Relaxed crystal structures

CoHPO3·H2O (Pca21), relaxed in r2SCAN+U+rVV10:
{"group": "Pca2_1", "cell": {"a": 8.97, "b": 7.781, "c": 10.087}, "sites": [["Co", "4a", 0.0944, 0.1257, 0], ["Co", "4a", 0.0925, 0.1315, 0.3557], ["H", "4a", 0.0139, 0.7323, 0.1783], ["H", "4a", 0.044, 0.5827, 0.5163], ["H", "4a", 0.0641, 0.4011, 0.2109], ["H", "4a", 0.1307, 0.4686, 0.0059], ["H", "4a", 0.1368, 0.4576, 0.3493], ["H", "4a", 0.2207, 0.742, 0.7594], ["P", "4a", 0.0918, 0.1359, 0.6772], ["P", "4a", 0.2471, 0.7664, 0.8953], ["O", "4a", 0.0068, 0.9625, 0.6757], ["O", "4a", 0.0573, 0.387, 0.0457], ["O", "4a", 0.0596, 0.3857, 0.308], ["O", "4a", 0.1105, 0.8747, 0.4048], ["O", "4a", 0.1126, 0.8646, 0.9511], ["O", "4a", 0.1858, 0.1568, 0.8031], ["O", "4a", 0.1861, 0.1644, 0.5524], ["O", "4a", 0.23, 0.5909, 0.4589]]}

BaCoSiO4 (P63), relaxed in r2SCAN+U+rVV10:
{"group": "P6_3", "cell": {"a": 9.096, "c": 8.623}, "sites": [["Ba", "2a", 0, 0, 0], ["Ba", "2b", "1/3", "2/3", 0.0387], ["Ba", "2b", "1/3", "2/3", 0.5438], ["Co", "6c", 0.0135, 0.3261, 0.2261], ["Si", "6c", 0.0131, 0.3421, 0.8281], ["O", "6c", 0.0755, 0.3456, 1.0063], ["O", "6c", 0.0833, 0.2369, 0.729], ["O", "6c", 0.0955, 0.5392, 0.7726], ["O", "6c", 0.1937, 0.7584, 0.3169]]}

BaCoSiO4 (P63), relaxed in HSE06+D3:
{"group": "P6_3", "cell": {"a": 9.065, "c": 8.57}, "sites": [["Ba", "2a", 0, 0, 0], ["Ba", "2b", "1/3", "2/3", 0.0353], ["Ba", "2b", "1/3", "2/3", 0.5419], ["Co", "6c", 0.0142, 0.3271, 0.2247], ["Si", "6c", 0.0142, 0.342, 0.827], ["O", "6c", 0.0787, 0.3474, 0.0053], ["O", "6c", 0.0845, 0.2367, 0.7277], ["O", "6c", 0.095, 0.5385, 0.77], ["O", "6c", 0.1928, 0.7596, 0.3181]]}

Co3Al2Si3O12 (Ia-3d), relaxed in r2SCAN+U+rVV10:
{"group": "Ia-3d", "cell": {"a": 11.426}, "sites": [["Co", "24c", 0.125, 0, 0.25], ["Al", "16a", 0, 0, 0], ["Si", "24d", 0.375, 0, 0.25], ["O", "96h", 0.0339, 0.052, 0.6527]]}

AgCoPO4 (Pnma), relaxed in r2SCAN+U+rVV10:
{"group": "Pnma", "cell": {"a": 10.477, "b": 6.162, "c": 5.059}, "sites": [["Ag", "4a", 0, 0, 0], ["Co", "4c", 0.2873, 0.25, 1.0061], ["P", "4c", 0.1169, 0.25, 0.4563], ["O", "4c", 0.1297, 0.25, 0.7583], ["O", "4c", 0.474, 0.25, 0.1176], ["O", "8d", 0.1844, 0.0536, 0.3236]]}
